Relaxed structures: amorphous Mg50Hf35Al15 oxide

A learned potential made each cell by melting and quenching, and DFT then relaxed it at 0 K.

A cell of the glass, with its volume free (Al6Hf14Mg20O57), relaxed in r2SCAN+rVV10:
97
Lattice="10.3178 0 0 0 10.3178 0 0 0 10.3178" pbc="T T T"
Mg 7.02 5.895 0.125
O 1.051 0.267 0.163
O 9.479 8.22 0.662
Mg 5.398 8.539 0.718
O 3.425 4.101 0.78
O 3.969 6.969 0.928
Mg 7.542 1.105 1.119
Hf 9.771 3.971 1.211
O 6.009 4.681 1.321
O 5.775 2.028 1.384
O 0.941 5.749 1.38
O 3.743 9.716 1.43
O 8.198 2.911 1.489
Mg 0.149 9.632 1.506
Mg 8.103 8.797 2.039
O 6.392 9.824 2.092
Al 2.661 3.44 2.176
O 6.74 7.228 2.162
O 0.943 3.123 2.3
O 9.016 0.38 2.401
Hf 4.669 5.742 2.398
Hf 4.779 0.865 2.699
O 3.073 1.839 2.668
Mg 6.763 3.429 2.809
O 9.326 5.005 2.997
Mg 2.943 8.634 2.982
Mg 1.294 1.29 3.102
O 1.21 9.666 3.081
O 3.266 4.588 3.362
Mg 1.119 5.565 3.377
O 9.291 7.985 3.42
Hf 8.011 6.384 3.591
Mg 5.787 8.573 3.627
O 4.384 7.186 3.788
O 6.204 5.205 3.878
Al 8.897 1.176 3.957
O 5.48 2.304 4.04
O 1.701 7.308 3.987
O 4.321 9.788 4.058
O 8.087 2.725 4.256
Al 0.484 8.544 4.362
O 0.153 1.607 4.709
Mg 9.541 3.936 4.755
O 7.037 7.833 4.945
O 7.835 0.288 5.038
Mg 4.05 3.545 4.987
O 1.004 4.552 5.147
O 8.594 5.567 5.336
Mg 5.546 6.426 5.373
Mg 3.025 7.09 5.416
O 1.584 9.539 5.666
O 3.197 1.778 5.772
Hf 6.731 2.121 5.761
Al 7.997 9.072 5.789
O 9.625 8.312 5.94
Mg 3.892 10.011 5.922
O 3.651 5.277 6.139
Hf 1.293 1.295 6.396
O 4.475 8.119 6.36
O 5.449 3.472 6.543
O 5.554 0.715 6.686
O 1.605 6.987 6.784
Hf 1.668 4.968 6.947
Hf 8.653 6.553 6.986
O 6.566 6.199 7.12
O 8.028 2.326 7.289
Hf 1.03 8.74 7.524
O 7.423 9.012 7.472
O 1.654 2.942 7.562
O 9.774 5.087 7.614
O 0.08 0.279 7.667
O 2.757 0.123 7.752
Hf 4.128 1.94 7.751
Al 5.288 4.899 7.772
Hf 5.596 8.025 8.027
Mg 7.113 0.755 8.233
O 9.755 7.711 8.413
O 4.003 3.848 8.535
Mg 8.595 3.769 8.603
O 4.515 6.388 8.633
O 5.72 1.809 9.002
O 6.55 4.434 9.08
O 1.817 5.513 9.141
O 4.69 9.245 9.278
Mg 10.038 1.156 9.389
O 2.006 8.111 9.43
Mg 8.397 8.792 9.358
Mg 2.097 3.488 9.517
O 3.293 1.804 9.744
Al 3.133 6.644 9.679
O 8.258 0.368 9.781
O 10.269 3.059 9.771
O 6.808 7.705 9.758
Hf 2.917 10.17 9.943
Hf 0.199 6.669 10.13
Hf 5.187 3.305 10.25
O 8.931 5.432 10.257

A cell of the glass, with its volume free (Al6Hf14Mg20O57), relaxed in r2SCAN+rVV10:
97
Lattice="10.477 0 0 0 10.477 0 0 0 10.477" pbc="T T T"
O 9.718 0.985 0.026
Hf 3.375 1.117 0.065
Mg 8.551 7.341 0.309
O 4.548 10.014 0.337
O 1.715 2.216 0.589
O 9.753 9.008 0.642
Al 10.443 2.378 0.713
Mg 7.367 3.907 0.695
O 7.08 8.632 0.845
O 5.43 4.655 0.917
Hf 8.036 0.056 0.958
O 2.513 5.425 1.009
O 9.997 6.178 1.085
O 1.711 8.117 1.101
Mg 3.67 8.483 1.215
O 7.195 1.94 1.303
O 4.015 2.002 1.899
Hf 1.054 6.336 2.225
Hf 4.041 4.962 2.329
Hf 0.366 9.407 2.319
O 0.122 2.713 2.42
O 7.982 4.535 2.45
O 1.982 0.099 2.569
O 9.347 0.098 2.745
Hf 2.072 2.136 2.717
Mg 6.276 8.558 2.671
Hf 5.978 1.782 2.927
O 5.26 6.569 2.851
O 6.792 10.432 2.862
O 4.117 8.868 3.056
O 2.771 6.349 3.486
O 0.232 7.847 3.487
O 2.785 3.816 3.591
Hf 9.277 3.569 3.694
O 5.38 3.934 3.683
O 0.201 5.169 3.77
Hf 6.811 5.51 3.792
O 7.632 7.439 3.919
O 7.524 2.334 4.168
Mg 3.272 10.288 4.24
Mg 8.421 0.56 4.403
Hf 4.15 7.49 4.544
O 4.796 1.148 4.55
O 2.149 1.575 4.721
Mg 9.521 6.636 4.684
Mg 3.971 2.866 4.944
Mg 1.92 5.144 4.871
O 8.328 4.804 5.014
O 9.84 2.07 5.074
O 5.266 8.998 5.324
O 5.733 6.418 5.394
O 2.613 8.929 5.842
Al 0.918 2.108 5.898
Hf 6.966 8.108 5.937
Mg 7.577 3.194 6.02
O 7.735 10.009 6.031
O 3.236 6.278 6.084
Mg 5.563 0.28 6.176
O 1.186 3.866 6.221
O 0.654 6.619 6.41
O 8.575 7.037 6.417
O 4.092 3.55 6.71
Mg 4.85 5.428 6.838
Al 2.19 7.483 6.772
O 6.499 1.802 7.003
O 6.621 4.531 7.128
Al 0.457 5.052 7.29
Mg 9.873 7.952 7.348
O 1.657 1.489 7.396
Mg 2.7 10.19 7.619
Mg 7.934 0.592 7.737
O 9.32 1.932 7.85
Mg 2.556 3.25 7.919
O 6.474 7.761 7.914
O 4.67 10.087 7.947
O 9.364 4.718 7.995
Mg 7.747 5.968 7.964
O 0.079 9.565 8.032
Hf 5.573 3.133 8.207
O 2.26 7.691 8.526
Mg 0.28 0.888 8.712
O 1.524 4.873 8.701
Al 8.83 3.241 8.846
O 4.662 5.15 8.82
O 9.932 7.178 9.124
O 3.924 2.351 9.157
O 7.178 3.148 9.372
Hf 5.718 9.081 9.36
O 7.287 10.35 9.428
Mg 2.983 6.018 9.545
O 1.987 10.373 9.619
Hf 0.793 8.626 9.708
Mg 10.356 5.358 9.856
O 7.38 5.924 9.969
Al 5.636 5.884 10.127
O 4.651 7.356 10.321
O 9.603 3.65 10.385

A cell of the glass, with its volume free (Al6Hf14Mg20O57), relaxed in r2SCAN+rVV10:
97
Lattice="10.4777 0 0 0 10.4777 0 0 0 10.4777" pbc="T T T"
O 6.577 1.178 0.083
O 4.538 3.98 0.167
Hf 9.11 2.931 0.281
Hf 3.054 8.093 0.254
O 2.31 3.046 1.125
O 10.424 4.158 1.112
O 7.321 9.166 1.118
Hf 5.327 10.274 1.119
O 2.679 5.831 1.234
O 9.025 1.085 1.254
O 8.615 6.407 1.384
O 5.451 5.661 1.526
O 4.817 8.304 1.497
Mg 10.17 8.08 1.557
O 3.645 0.405 1.742
Al 3.935 4.715 1.743
Hf 6.657 7.245 1.682
O 7.932 3.478 1.843
O 1.756 8.384 1.787
O 1.018 0.865 2.55
Al 9.854 0.523 2.672
Hf 9.49 4.919 2.652
Mg 1.952 6.71 2.78
O 6.306 0.452 2.901
Mg 2.35 9.928 2.918
Hf 2.164 2.445 3.05
O 0.055 6.573 3.086
O 9.492 9.324 3.139
O 3.768 3.83 3.236
Hf 7.189 2.242 3.316
Mg 7.551 9.456 3.446
O 0.515 3.562 3.687
O 6.942 7.538 3.661
O 8.869 1.38 3.921
O 8.379 4.116 4.17
O 3.004 1.054 4.302
O 2.873 6.38 4.355
Mg 10.247 7.913 4.474
O 1.465 8.944 4.588
Mg 4.8 0.498 4.815
O 6.055 2.129 4.889
Mg 3.885 4.872 4.935
O 4.367 8.955 4.891
Mg 7.693 5.592 5.316
Mg 6.087 8.224 5.343
Hf 9.813 3.024 5.359
O 7.507 9.652 5.535
Mg 1.887 0.175 5.645
Mg 9.234 0.159 5.559
O 0.406 1.314 5.567
O 5.833 5.021 5.649
Hf 2.875 7.869 5.66
O 9.166 6.909 5.778
O 3.529 3.548 6.336
Mg 5.422 3.155 6.368
O 8.714 1.734 6.619
O 0.701 3.932 6.617
O 8.646 4.437 6.644
O 3.924 6.545 6.824
O 4.814 0.311 6.902
Mg 6.829 0.516 7.026
Al 5.503 5.905 7.133
O 1.285 6.92 7.082
O 6.512 7.353 7.094
Mg 8.345 8.34 7.145
O 2.353 9.351 7.117
O 10.007 9.643 7.22
Al 2.166 3.222 7.32
Hf 10.111 5.694 7.294
Mg 10.43 1.094 7.667
O 1.905 1.535 7.828
O 6.456 2.31 7.776
Mg 8.28 3.084 7.961
Hf 3.458 0.117 8.348
Mg 2.77 6.11 8.316
O 5.537 4.782 8.481
O 9.366 7.189 8.467
Hf 0.661 8.492 8.531
O 7.392 9.655 8.498
O 2.33 4.16 8.908
Mg 5.966 8.258 8.884
O 9.964 4.7 9.134
O 9.254 1.579 9.209
O 4.041 1.827 9.374
O 4.173 6.844 9.517
Hf 5.892 2.759 9.56
O 2.09 9.512 9.614
O 1.506 6.967 9.695
O 4.658 9.535 9.684
O 7.622 3.849 9.763
Mg 8.506 5.975 9.853
O 6.724 6.799 10.025
Al 3.071 3.061 10.09
Al 5.343 5.647 10.077
Hf 8.367 10.287 10.15
O 9.919 9.074 10.263
Mg 1.161 5.12 10.391

A cell of the glass, with its volume free (Al6Hf14Mg20O57), relaxed in r2SCAN+rVV10:
97
Lattice="10.3802 0 0 0 10.3802 0 0 0 10.3802" pbc="T T T"
O 8.24 5.175 0.078
O 9.186 0.563 0.239
O 7.187 2.642 0.698
O 9.8 3.074 0.774
Hf 2.587 7.586 0.777
Hf 3.104 0.511 0.882
Hf 10.044 5.044 1.106
Mg 10.221 9.396 1.106
O 6.172 6.339 1.251
Mg 6.255 0.183 1.472
O 1.178 6.382 1.646
Al 8.652 1.941 1.656
Mg 7.112 4.628 1.74
O 2.128 1.913 1.852
O 3.386 4.259 1.884
O 1.91 9.39 2.035
O 4.602 1.11 2.173
O 3.66 6.983 2.424
O 5.538 9.057 2.392
Al 5.431 7.335 2.458
O 8.897 5.663 2.643
O 9.083 8.787 2.586
O 10.027 1.14 2.679
O 7.49 0.885 2.776
O 0.649 4.094 2.834
Al 0.894 2.329 3.049
O 8.402 3.247 3.03
Hf 3.874 2.76 3.201
O 5.75 3.811 3.208
Hf 2.176 5.694 3.311
Mg 8.238 7.264 3.549
Al 1.721 9.157 3.823
Mg 4.744 10.095 3.843
Hf 8.861 10.193 3.937
O 6.248 6.931 4.02
Hf 6.914 2.422 4.151
O 2.197 2.37 4.314
O 1.844 7.494 4.335
Hf 9.502 4.461 4.397
O 3.585 4.621 4.424
Mg 5.41 5.267 4.558
O 5.106 1.599 4.711
O 0.345 9.932 4.714
O 2.97 10.038 4.678
O 0.995 5.226 4.978
O 8.686 6.18 5.112
O 10.077 2.465 5.157
O 8.117 8.706 5.17
O 7.696 1.027 5.492
O 7.515 3.709 5.602
O 5.129 9.062 5.601
Mg 1.448 1.162 5.704
Mg 2.34 3.893 5.69
Mg 1.654 6.807 6.184
Hf 6.612 7.773 6.18
Mg 5.948 0.398 6.368
O 5.399 5.919 6.408
Al 3.416 9.473 6.355
Mg 10.251 9.296 6.543
Hf 8.854 2.3 6.797
O 9.686 4.479 6.847
Al 9.141 6.15 6.761
O 1.714 10.017 6.982
O 1.953 2.606 7.068
O 2.399 5.272 7.241
O 10.351 7.395 7.167
O 3.107 7.907 7.257
Mg 6.605 4.555 7.363
O 4.262 0.239 7.55
O 9.288 0.325 7.533
O 6.839 9.371 7.546
O 7.673 6.366 7.651
Hf 4.146 6.253 8.036
O 7.244 2.737 8.122
Hf 0.918 4.16 8.164
Mg 2.984 1.583 8.342
O 9.912 2.663 8.543
Mg 2.074 9.288 8.748
O 5.021 4.451 8.805
O 5.51 7.435 8.78
Mg 5.175 9.338 8.875
Mg 10.076 7.278 9.149
Hf 8.142 10.006 9.058
O 0.237 5.492 9.502
Mg 6.021 2.134 9.592
O 1.855 0.635 9.677
O 1.898 3.396 9.742
Mg 8.42 3.403 9.674
O 8.508 8.232 9.755
O 6.373 0.175 9.905
O 3.184 6.094 9.913
Mg 7.075 6.718 9.865
O 4.131 2.053 10.02
Mg 0.42 1.82 10.078
O 0.969 8.359 10.077
O 3.625 9.121 10.198
Hf 3.613 4.084 10.321

A cell of the glass, with its volume free (Al6Hf14Mg20O57), relaxed in r2SCAN+rVV10:
97
Lattice="10.4734 0 0 0 10.4734 0 0 0 10.4734" pbc="T T T"
Hf 7.353 10.451 0.02
O 4.037 1.833 0.094
Mg 5.816 2.923 0.249
Mg 10.126 2.783 0.41
Mg 6.985 7.231 0.623
O 1.093 10.062 0.625
O 2.946 7.02 0.689
O 3.719 9.66 0.677
Mg 4.534 5.625 0.812
O 0.007 7.198 0.788
O 8.965 1.052 0.872
Hf 1.438 5.648 0.852
O 2.783 4.188 1.228
O 6.41 1.298 1.385
O 7.011 9.033 1.472
O 8.173 6.07 1.661
Mg 4.526 0.774 1.782
O 5.766 4.326 1.764
O 8.655 3.376 2.022
Hf 0.177 0.286 2.17
O 0.677 2.276 2.182
Hf 3.475 8.327 2.207
Al 7.834 1.779 2.316
O 5.087 7.132 2.438
O 0.707 5.48 2.708
Hf 9.672 6.927 2.741
Mg 2.335 3.141 2.941
Hf 7.376 4.733 2.946
O 10.153 8.887 2.959
O 4.602 9.756 3.182
O 9.104 1.058 3.406
O 3.876 1.914 3.353
Mg 4.892 3.553 3.425
Hf 6.41 8.668 3.492
O 1.747 10.38 3.488
O 6.845 2.636 3.634
O 2.435 7.546 3.723
Hf 9.879 3.022 3.83
O 7.881 7.298 3.849
O 3.305 4.76 3.856
O 8.987 4.837 4.288
Mg 4.473 6.255 4.328
O 1.181 3.434 4.544
Mg 3.496 0.34 4.554
O 5.966 4.887 4.566
Hf 1.019 8.822 4.583
O 7.1 10.16 4.668
Hf 1.569 5.406 4.832
O 0.051 6.971 4.783
Mg 6.312 1.487 5.114
O 5.323 7.917 5.07
Mg 8.876 0.46 5.288
Mg 8.653 6.695 5.546
O 9.212 2.381 5.595
O 10.101 9.53 5.834
O 2.516 9.49 5.93
O 2.831 6.322 6.109
Al 6.389 4.411 6.207
O 5.021 0.502 6.267
Mg 3.812 7.958 6.376
Mg 6.347 9.352 6.385
Mg 9.331 4.075 6.576
O 6.637 2.733 6.685
O 0.585 4.94 6.741
O 7.774 5.359 6.74
O 7.816 7.987 6.896
O 8.056 0.339 7.248
O 5.254 5.288 7.271
Al 2.08 9.671 7.632
Mg 1.546 6.425 7.732
O 5.254 8.244 7.658
Hf 9.33 9.16 7.713
Al 7.944 2.045 7.823
O 3.816 2.839 7.777
Hf 6.59 6.723 8.002
Hf 4.943 1.266 8.138
Al 3.986 4.527 8.201
O 9.301 3.035 8.288
O 2.638 8.081 8.262
O 10.357 7.42 8.394
O 0.584 10.038 8.373
O 3.315 0.072 8.506
Mg 0.757 3.715 8.479
O 2.4 4.972 8.899
O 6.769 1.882 9.199
O 5.73 10.057 9.352
O 7.718 6.395 9.493
Hf 4.242 8.615 9.461
Mg 9.519 6.201 9.747
O 8.732 9.262 9.661
O 1.515 2.437 9.805
O 4.644 4.251 9.816
O 5.359 7.039 9.966
Mg 0.246 8.747 10.029
Mg 2.359 0.683 10.138
Al 3.054 3.282 10.191
O 0.08 4.656 10.232

A cell of the glass, with its volume free (Al6Hf14Mg20O57), relaxed in r2SCAN+rVV10:
97
Lattice="10.4257 0 0 0 10.4257 0 0 0 10.4257" pbc="T T T"
O 1.843 7.6 0.036
O 5.283 4.031 0.059
Hf 4.006 7.434 0.445
Hf 3.285 3.961 0.474
O 8.566 5.969 0.488
Mg 7.734 7.992 0.484
O 1.524 2.985 0.626
Mg 6.575 5.386 0.575
Mg 10.352 9.796 0.633
Mg 5.693 2.235 0.732
O 5.261 0.031 1.023
Hf 3.191 0.423 0.955
Al 8.129 0.993 1.024
O 9.855 1.246 1.046
O 5.926 7.22 1.14
O 3.323 5.738 1.278
O 8.02 9.688 1.562
O 3.94 2.368 1.744
Mg 1.399 7.586 1.917
O 3.204 8.865 1.861
O 7.026 1.78 2.146
O 9.342 3.57 2.19
Hf 0.526 2.533 2.337
Hf 9.05 5.486 2.427
O 6.975 4.954 2.454
O 0.26 9.126 2.509
O 2.082 0.856 2.716
O 0.502 6.107 2.667
Mg 6.293 0.038 2.792
Mg 6.207 6.6 3.188
Mg 8.848 8.945 3.263
Mg 7.028 3.267 3.382
O 8.159 7.158 3.518
Al 3.79 9.058 3.501
O 1.914 3.485 3.594
Al 0.93 10.237 3.742
Hf 3.551 2.29 3.796
O 4.564 0.195 3.948
O 10.297 1.336 3.91
O 4.841 7.781 3.906
O 5.172 3.247 4.21
Mg 0.99 5.359 4.432
O 7.485 10.001 4.373
O 9.298 4.844 4.471
O 2.34 9.279 4.505
O 7.903 2.701 5.059
O 6.346 5.866 5.22
Hf 8.791 0.889 5.281
O 10.349 9.739 5.251
O 2.374 6.522 5.398
Hf 8.317 6.414 5.512
Mg 4.452 6.673 5.489
O 10.237 6.989 5.576
O 3.087 1.815 5.801
Al 9.307 3.716 5.85
Mg 5.723 4.08 5.885
Mg 3.76 10.358 5.898
Hf 1.277 8.198 6.013
Mg 6.546 9.361 6.075
O 0.87 4.198 6.169
Mg 1.217 2.276 6.345
O 9.722 2.145 6.647
O 4.112 5.104 6.687
O 4.971 8.224 6.782
O 8.553 4.889 6.946
O 7.809 7.91 6.851
O 7.841 0.203 7.035
O 2.603 9.515 7.174
Hf 2.195 5.274 7.28
O 4.993 0.438 7.464
O 5.556 3.144 7.596
O 2.2 7.195 7.841
O 0.267 8.619 7.813
Hf 3.86 2.156 7.853
Al 3.649 8.26 8.036
O 1.777 1.826 8.134
Mg 6.28 7.289 8.093
Hf 8.822 9.211 8.238
Mg 8.371 1.779 8.288
Mg 1.308 10.352 8.381
Mg 5.099 4.812 8.589
O 0.327 5.765 8.672
O 3.089 4.118 8.835
O 9.746 0.429 8.908
O 6.916 5.66 8.935
Hf 8.896 5.073 8.996
O 4.499 6.81 9.003
Al 0.724 7.421 9.155
O 6.968 8.84 9.218
O 9.211 3.221 9.305
Hf 5.634 10.392 9.377
O 3.993 9.176 9.574
Mg 0.404 2.039 9.718
O 4.161 1.543 9.756
O 7.165 1.265 9.922
O 9.578 8.241 9.963
O 1.603 0.102 10.305
